Relaxed structures: Pca21 PtGeSe(010) on I-4 ZnGa2Te4(100)

2 cells of PtGeSe(010) on 1 of ZnGa2Te4(100), with [100] along [010]; the film is strained by −1.0% and −1.6% in the plane and +1.0% along its normal. The learned potential PET-MAD placed the film on the substrate, for up to three pairs of terminations. DFT then relaxed up to 6 Å on each side of the interface, with the rest of the substrate held and the rest of the film rigid, and the same atoms of each slab alone.

The interface (16 Ga, 32 Ge, 32 Pt, 32 Se, 32 Te and 8 Zn atoms), relaxed in r2SCAN+rVV10:
152
Lattice="5.9775 0 0 0 11.8225 0 0 0 64" pbc="T T F"
Te 4.536 7.309 7.579
Te 1.435 10.416 7.666
Ga 5.94 8.798 9.085
Zn 3.367 6.391 9.601
Ga 2.614 11.374 9.668
Te 1.415 1.615 10.671
Te 4.578 4.334 10.692
Te 1.5 7.566 10.932
Te 4.485 10.184 10.929
Zn 0.006 0.038 12.315
Ga 3.004 2.971 12.311
Ga 0.007 5.898 12.303
Te 4.397 7.489 13.702
Te 1.596 10.245 13.718
Te 4.569 1.577 13.906
Te 1.393 4.334 13.89
Ga 2.989 0 15.298
Zn 2.989 5.911 15.298
Ga 0 8.867 15.298
Te 1.409 1.577 16.691
Te 4.585 4.334 16.707
Te 1.58 7.489 16.894
Te 4.381 10.245 16.878
Zn 0 0 18.287
Ga 2.989 2.956 18.287
Ga 0 5.911 18.287
Te 4.397 7.489 19.68
Te 1.596 10.245 19.696
Te 4.569 1.577 19.883
Te 1.393 4.334 19.867
Ga 2.989 0 21.276
Zn 2.989 5.911 21.276
Ga 0 8.867 21.276
Te 1.409 1.577 22.669
Te 4.585 4.334 22.684
Te 1.58 7.489 22.872
Te 4.381 10.245 22.856
Zn 0 0 24.265
Ga 2.989 2.956 24.265
Ga 0 5.911 24.265
Te 4.397 7.489 25.657
Te 1.596 10.245 25.673
Te 1.393 4.334 25.845
Te 4.569 1.577 25.86
Ga 5.972 8.875 27.242
Zn 2.977 5.953 27.284
Ga 2.995 11.786 27.283
Te 1.376 1.657 28.534
Te 4.64 4.283 28.584
Te 1.548 7.553 28.898
Te 4.439 10.238 28.88
Zn 5.734 0.427 30.135
Ga 0.273 5.603 30.144
Ga 3.027 2.889 30.211
Te 2.311 4.956 31.609
Te 3.725 0.897 31.658
Se 5.052 4.191 33.313
Se 0.626 7.179 33.329
Se 5.039 10.043 33.35
Se 0.731 1.209 33.353
Pt 4.37 1.889 34.139
Pt 1.407 4.878 34.157
Pt 4.337 7.823 34.268
Pt 1.374 10.782 34.261
Ge 2.101 2.606 34.796
Ge 3.688 5.543 34.85
Ge 2.053 8.515 34.847
Ge 3.677 11.457 34.844
Ge 5.1 2.631 36.353
Ge 0.663 5.563 36.375
Ge 5.078 8.55 36.458
Ge 0.662 11.528 36.454
Pt 1.36 1.93 37.086
Pt 4.416 4.851 37.102
Pt 1.325 7.805 37.099
Pt 4.404 10.786 37.108
Se 3.698 1.269 37.861
Se 2.071 4.209 37.868
Se 3.659 7.15 37.875
Se 2.075 10.117 37.875
Se 0.697 1.251 39.528
Se 5.057 4.204 39.527
Se 0.697 7.162 39.528
Se 5.057 10.115 39.527
Pt 4.322 1.898 40.297
Pt 1.42 4.849 40.304
Pt 4.322 7.809 40.297
Pt 1.42 10.76 40.304
Ge 2.081 2.6 41.022
Ge 3.661 5.564 41.019
Ge 2.081 8.512 41.022
Ge 3.661 11.475 41.019
Ge 5.071 2.603 42.529
Ge 0.672 5.565 42.535
Ge 5.071 8.514 42.529
Ge 0.672 11.476 42.535
Pt 1.335 1.9 43.254
Pt 4.409 4.847 43.25
Pt 1.335 7.811 43.254
Pt 4.409 10.758 43.25
Se 3.686 1.249 44.023
Se 2.067 4.203 44.026
Se 3.686 7.16 44.023
Se 2.067 10.114 44.026
Se 0.697 1.251 45.683
Se 5.057 4.204 45.682
Se 0.697 7.162 45.683
Se 5.057 10.115 45.682
Pt 4.322 1.898 46.452
Pt 1.42 4.849 46.459
Pt 4.322 7.809 46.452
Pt 1.42 10.76 46.459
Ge 2.081 2.6 47.177
Ge 3.661 5.564 47.174
Ge 2.081 8.512 47.177
Ge 3.661 11.475 47.174
Ge 5.071 2.603 48.684
Ge 0.672 5.565 48.69
Ge 5.071 8.514 48.684
Ge 0.672 11.476 48.69
Pt 1.335 1.9 49.408
Pt 4.409 4.847 49.405
Pt 1.335 7.811 49.408
Pt 4.409 10.758 49.405
Se 3.686 1.249 50.178
Se 2.067 4.203 50.181
Se 3.686 7.16 50.178
Se 2.067 10.114 50.181
Se 0.681 1.26 51.843
Se 5.067 4.214 51.842
Se 0.681 7.171 51.843
Se 5.067 10.126 51.842
Pt 4.334 1.926 52.61
Pt 1.414 4.883 52.614
Pt 4.334 7.837 52.61
Pt 1.414 10.794 52.614
Ge 2.095 2.65 53.29
Ge 3.655 5.606 53.292
Ge 2.095 8.562 53.29
Ge 3.655 11.517 53.292
Ge 5.062 2.633 54.909
Ge 0.69 5.588 54.913
Ge 5.062 8.544 54.909
Ge 0.69 11.499 54.913
Pt 1.393 1.956 55.476
Pt 4.358 4.91 55.477
Pt 1.393 7.867 55.476
Pt 4.358 10.821 55.477
Se 3.697 1.26 56.384
Se 2.049 4.215 56.389
Se 3.697 7.171 56.384
Se 2.049 10.126 56.389

The strained slab of Pca21 PtGeSe(010) alone (32 Ge, 32 Pt and 32 Se atoms), relaxed in r2SCAN+rVV10:
96
Lattice="5.9775 0 0 0 11.8225 0 0 0 38.4" pbc="T T F"
Se 0.711 1.215 7.646
Se 5.03 4.17 7.645
Se 0.711 7.126 7.646
Se 5.03 10.082 7.645
Pt 4.376 1.932 8.579
Pt 1.365 4.888 8.578
Pt 4.376 7.844 8.579
Pt 1.365 10.8 8.578
Ge 2.062 2.608 9.146
Ge 3.679 5.563 9.146
Ge 2.062 8.519 9.146
Ge 3.679 11.474 9.146
Ge 5.091 2.655 10.764
Ge 0.651 5.61 10.764
Ge 5.091 8.566 10.764
Ge 0.651 11.521 10.764
Pt 1.347 1.92 11.427
Pt 4.394 4.875 11.428
Pt 1.347 7.831 11.427
Pt 4.394 10.786 11.428
Se 3.671 1.26 12.203
Se 2.069 4.215 12.205
Se 3.671 7.171 12.203
Se 2.069 10.126 12.205
Se 0.692 1.245 13.873
Se 5.051 4.198 13.872
Se 0.692 7.156 13.873
Se 5.051 10.109 13.872
Pt 4.317 1.892 14.642
Pt 1.415 4.843 14.649
Pt 4.317 7.803 14.642
Pt 1.415 10.754 14.649
Ge 2.076 2.595 15.367
Ge 3.655 5.558 15.364
Ge 2.076 8.506 15.367
Ge 3.655 11.469 15.364
Ge 5.066 2.597 16.874
Ge 0.667 5.559 16.88
Ge 5.066 8.508 16.874
Ge 0.667 11.47 16.88
Pt 1.329 1.894 17.599
Pt 4.404 4.841 17.595
Pt 1.329 7.805 17.599
Pt 4.404 10.752 17.595
Se 3.68 1.243 18.368
Se 2.062 4.197 18.371
Se 3.68 7.154 18.368
Se 2.062 10.108 18.371
Se 0.692 1.245 20.028
Se 5.051 4.198 20.027
Se 0.692 7.156 20.028
Se 5.051 10.109 20.027
Pt 4.317 1.892 20.797
Pt 1.415 4.843 20.803
Pt 4.317 7.803 20.797
Pt 1.415 10.754 20.803
Ge 2.076 2.595 21.522
Ge 3.655 5.558 21.519
Ge 2.076 8.506 21.522
Ge 3.655 11.469 21.519
Ge 5.066 2.597 23.029
Ge 0.667 5.559 23.035
Ge 5.066 8.508 23.029
Ge 0.667 11.47 23.035
Pt 1.329 1.894 23.753
Pt 4.404 4.841 23.75
Pt 1.329 7.805 23.753
Pt 4.404 10.752 23.75
Se 3.68 1.243 24.522
Se 2.062 4.197 24.526
Se 3.68 7.154 24.522
Se 2.062 10.108 24.526
Se 0.675 1.254 26.188
Se 5.062 4.208 26.187
Se 0.675 7.165 26.188
Se 5.062 10.12 26.187
Pt 4.329 1.92 26.955
Pt 1.409 4.877 26.959
Pt 4.329 7.831 26.955
Pt 1.409 10.788 26.959
Ge 2.089 2.644 27.634
Ge 3.649 5.6 27.637
Ge 2.089 8.556 27.634
Ge 3.649 11.511 27.637
Ge 5.057 2.627 29.253
Ge 0.684 5.582 29.257
Ge 5.057 8.539 29.253
Ge 0.684 11.493 29.257
Pt 1.387 1.95 29.821
Pt 4.353 4.904 29.822
Pt 1.387 7.862 29.821
Pt 4.353 10.815 29.822
Se 3.692 1.254 30.729
Se 2.044 4.209 30.734
Se 3.692 7.165 30.729
Se 2.044 10.12 30.734
